Relaxed point defects in Hg2BiTe5K12 (R-3m)

Each is one defect in a periodic cell, named by the atoms that it adds and removes. Nearby atoms may have rearranged, and its site needn't be the most stable one. Unless it was free, the lattice is the bulk crystal's, which may come from another functional.

One Te vacancy (Bi6Hg12K72Te29), relaxed in r2SCAN+rVV10:
119
Lattice="8.7172 5.0329 0 0 10.0658 0 2.9057 1.6776 56.9476" pbc="T T T"
K 2.906 1.678 1.406
K 5.811 6.71 1.406
K 8.717 11.743 1.406
Bi 2.906 5.033 2.714
Bi 8.717 5.033 2.714
Bi 5.812 10.065 2.714
K 5.81 3.354 3.869
K 2.906 8.39 3.869
K 8.719 8.387 3.869
K 2.906 5.045 6.253
K 8.707 5.027 6.253
K 5.822 10.06 6.253
Te 5.808 3.353 7.406
Te 2.906 8.392 7.406
Te 8.721 8.386 7.406
K 2.906 1.678 8.472
K 5.812 6.711 8.549
K 8.717 11.744 8.549
K 5.875 3.392 10.902
K 2.906 8.314 10.902
K 8.653 8.425 10.902
Te 5.811 6.711 12.078
Te 8.717 11.743 12.078
K 8.635 4.985 13.32
K 2.906 5.129 13.32
K 5.894 10.018 13.32
Hg 5.665 3.271 14.411
Hg 8.864 8.303 14.41
Hg 2.906 8.558 14.41
K 5.812 6.711 15.661
K 8.717 11.743 15.661
K 2.906 1.678 15.786
Te 2.906 5.022 16.829
Te 8.727 5.038 16.829
Te 5.802 10.071 16.829
K 5.832 3.367 17.982
K 2.906 8.365 17.982
K 8.697 8.4 17.982
K 2.906 5.025 20.339
K 8.724 5.037 20.339
K 5.805 10.069 20.339
Te 5.814 3.357 21.475
Te 2.906 8.385 21.475
Te 8.714 8.39 21.475
K 2.906 1.678 22.615
K 5.811 6.71 22.616
K 8.717 11.743 22.616
K 5.812 3.355 24.963
K 2.906 8.388 24.963
K 8.717 8.388 24.963
Te 2.906 1.678 26.125
Te 5.811 6.71 26.126
Te 8.717 11.743 26.126
K 2.906 5.033 27.279
K 8.717 5.033 27.279
K 5.811 10.066 27.279
Hg 5.812 3.355 28.48
Hg 2.906 8.388 28.48
Hg 8.717 8.388 28.48
K 2.906 1.678 29.679
K 5.811 6.711 29.68
K 8.717 11.743 29.68
Te 2.906 5.033 30.834
Te 8.717 5.033 30.834
Te 5.811 10.066 30.834
K 5.811 3.355 31.999
K 2.906 8.388 31.999
K 8.717 8.388 31.999
K 2.906 5.033 34.346
K 8.717 5.033 34.346
K 5.812 10.066 34.346
Te 5.812 3.355 35.49
Te 2.906 8.388 35.49
Te 8.717 8.388 35.49
K 2.906 1.678 36.633
K 5.812 6.711 36.633
K 8.717 11.743 36.633
K 5.811 3.355 38.98
K 2.906 8.388 38.98
K 8.717 8.388 38.98
Te 2.906 1.678 40.145
Te 5.811 6.71 40.145
Te 8.717 11.743 40.145
K 2.906 5.033 41.299
K 8.717 5.033 41.299
K 5.811 10.066 41.299
Hg 5.811 3.355 42.499
Hg 2.906 8.388 42.499
Hg 8.717 8.388 42.499
K 2.906 1.678 43.7
K 5.811 6.71 43.7
K 8.717 11.743 43.7
Te 2.906 5.033 44.855
Te 8.717 5.033 44.855
Te 5.811 10.066 44.855
K 5.811 3.355 46.017
K 2.906 8.388 46.017
K 8.717 8.388 46.017
K 2.906 5.033 48.367
K 8.717 5.033 48.367
K 5.811 10.066 48.367
Te 5.811 3.355 49.509
Te 2.906 8.388 49.509
Te 8.717 8.388 49.509
K 2.906 1.678 50.643
K 5.811 6.711 50.643
K 8.717 11.743 50.643
K 5.811 3.355 53.032
K 2.906 8.388 53.032
K 8.717 8.388 53.032
Bi 2.906 1.678 54.19
Bi 5.811 6.71 54.189
Bi 8.717 11.743 54.189
K 2.906 5.033 55.485
K 8.717 5.033 55.485
K 5.811 10.066 55.485
Hg 2.906 1.678 56.925
Hg 5.811 6.71 56.925
Hg 8.717 11.743 56.925
